Relaxed structures from a DFT study of the etch step (*Si)2(*SiF)Si• + Br2(g) → (*Si)2(*SiF)SiBr + Br(g) (the dangling bond taking Br from Br2) on Si(100)-(2×1), with one F on each dimer atom

They can include metastable forms, forms that only their symmetry keeps from distorting, and reference structures, such as a clean host or a free molecule. Many lattices were held, and may come from another functional. Learned potentials proposed many of the starting structures, and made any amorphous part.

A slab (2 Br, 7 F, 16 H and 56 Si atoms, net moment 1 μB), relaxed in r2SCAN+rVV10 with the first 32 atoms held:
81
Lattice="10.8715 0 0 0 10.8715 0 0 0 27.5" pbc="T T F"
H 0.806 0.806 6.004
H 6.24 0.804 6
H 1.912 1.912 6.004
H 7.35 1.914 6
H 3.523 3.523 6.004
H 8.957 3.522 6
H 4.63 4.63 6.004
H 10.068 4.632 6
H 0.804 6.24 6
H 6.241 6.241 6.004
H 1.914 7.35 6
H 7.348 7.348 6.004
H 3.522 8.957 6
H 8.959 8.959 6.004
H 4.632 10.068 6
H 10.066 10.066 6.004
Si 0 0 6.927
Si 5.436 0 6.927
Si 2.718 2.718 6.927
Si 8.154 2.718 6.927
Si 0 5.436 6.927
Si 5.436 5.436 6.927
Si 2.718 8.154 6.927
Si 8.154 8.154 6.927
Si 4.077 1.359 8.286
Si 9.513 1.359 8.286
Si 1.359 4.077 8.286
Si 6.795 4.077 8.286
Si 4.077 6.795 8.286
Si 9.513 6.795 8.286
Si 1.359 9.513 8.286
Si 6.795 9.513 8.286
Si 8.14 0.009 9.64
Si 5.452 2.709 9.637
Si 10.852 2.737 9.645
Si 2.709 5.449 9.64
Si 8.178 5.413 9.643
Si 0.008 8.137 9.637
Si 5.416 8.175 9.643
Si 2.738 10.85 9.642
Si 1.359 1.356 10.929
Si 4.092 4.087 10.948
Si 6.8 6.795 10.924
Si 9.502 9.498 10.949
Si 6.8 1.366 11.036
Si 1.353 6.789 11.034
Si 9.513 4.076 11.077
Si 4.077 9.513 11.071
Si 2.718 2.721 12.253
Si 5.459 5.46 12.277
Si 8.132 8.135 12.285
Si 10.865 10.869 12.257
Si 5.446 0.029 12.431
Si 0.019 5.442 12.45
Si 2.689 8.143 12.428
Si 8.147 2.702 12.451
Si 9.577 1.307 13.735
Si 4.028 1.419 13.714
Si 1.414 4.011 13.729
Si 6.727 4.113 13.728
Si 4.092 6.735 13.698
Si 9.484 6.863 13.73
Si 6.852 9.501 13.71
Si 1.302 9.559 13.714
Si 2.234 0.484 14.903
Si 0.529 2.191 14.937
Si 4.917 3.221 14.943
Si 3.209 4.936 14.93
Si 5.678 7.906 14.922
Si 10.38 8.667 14.947
Si 8.663 10.377 14.938
Si 8.247 5.346 15.025
F 9.346 4.25 15.478
F 5.11 8.477 16.307
F 2.626 0.093 16.408
F 5.308 2.833 16.448
F 8.262 10.758 16.445
F 0.233 2.479 16.484
F 10.769 8.276 16.454
Br 2.676 5.516 17.009
Br 7.478 6.112 16.971

A slab (2 Br, 7 F, 16 H and 56 Si atoms, net moment 1 μB), relaxed in r2SCAN+rVV10 with the first 32 atoms held:
81
Lattice="10.8715 0 0 0 10.8715 0 0 0 27.5" pbc="T T F"
H 0.806 0.806 6.004
H 6.24 0.804 6
H 1.912 1.912 6.004
H 7.35 1.914 6
H 3.523 3.523 6.004
H 8.957 3.522 6
H 4.63 4.63 6.004
H 10.068 4.632 6
H 0.804 6.24 6
H 6.241 6.241 6.004
H 1.914 7.35 6
H 7.348 7.348 6.004
H 3.522 8.957 6
H 8.959 8.959 6.004
H 4.632 10.068 6
H 10.066 10.066 6.004
Si 0 0 6.927
Si 5.436 0 6.927
Si 2.718 2.718 6.927
Si 8.154 2.718 6.927
Si 0 5.436 6.927
Si 5.436 5.436 6.927
Si 2.718 8.154 6.927
Si 8.154 8.154 6.927
Si 4.077 1.359 8.286
Si 9.513 1.359 8.286
Si 1.359 4.077 8.286
Si 6.795 4.077 8.286
Si 4.077 6.795 8.286
Si 9.513 6.795 8.286
Si 1.359 9.513 8.286
Si 6.795 9.513 8.286
Si 8.132 0.013 9.648
Si 5.453 2.702 9.636
Si 10.851 2.747 9.64
Si 8.18 5.416 9.636
Si 2.686 5.458 9.64
Si 0.015 8.133 9.637
Si 5.423 8.178 9.646
Si 2.734 10.855 9.638
Si 1.361 1.373 10.921
Si 4.064 4.076 10.917
Si 6.815 6.787 10.939
Si 9.521 9.498 10.949
Si 6.801 1.371 11.059
Si 9.522 4.098 11.068
Si 1.331 6.788 11.064
Si 4.067 9.506 11.06
Si 10.869 0.024 12.243
Si 5.418 5.443 12.228
Si 2.707 2.732 12.257
Si 8.146 8.158 12.281
Si 5.431 0.007 12.421
Si 8.163 2.744 12.443
Si 2.686 8.147 12.436
Si 10.86 5.448 12.496
Si 9.574 1.339 13.71
Si 4.021 1.406 13.697
Si 6.727 4.151 13.682
Si 4.097 6.735 13.688
Si 6.836 9.478 13.711
Si 1.288 9.576 13.693
Si 1.418 4.023 13.773
Si 9.611 6.67 14.166
Si 2.232 0.478 14.901
Si 0.529 2.185 14.94
Si 4.957 3.201 14.883
Si 3.271 4.913 14.933
Si 5.844 7.716 14.894
Si 8.617 10.435 14.904
Si 7.478 5.973 14.964
Si 10.351 8.777 14.968
Br 10.566 5.54 16.002
F 2.634 0.07 16.397
F 5.373 2.798 16.376
F 5.432 8.147 16.381
F 8.197 10.842 16.395
F 0.175 2.449 16.481
F 7.536 5.559 16.514
F 10.783 8.665 16.51
Br 3.061 5.392 17.093
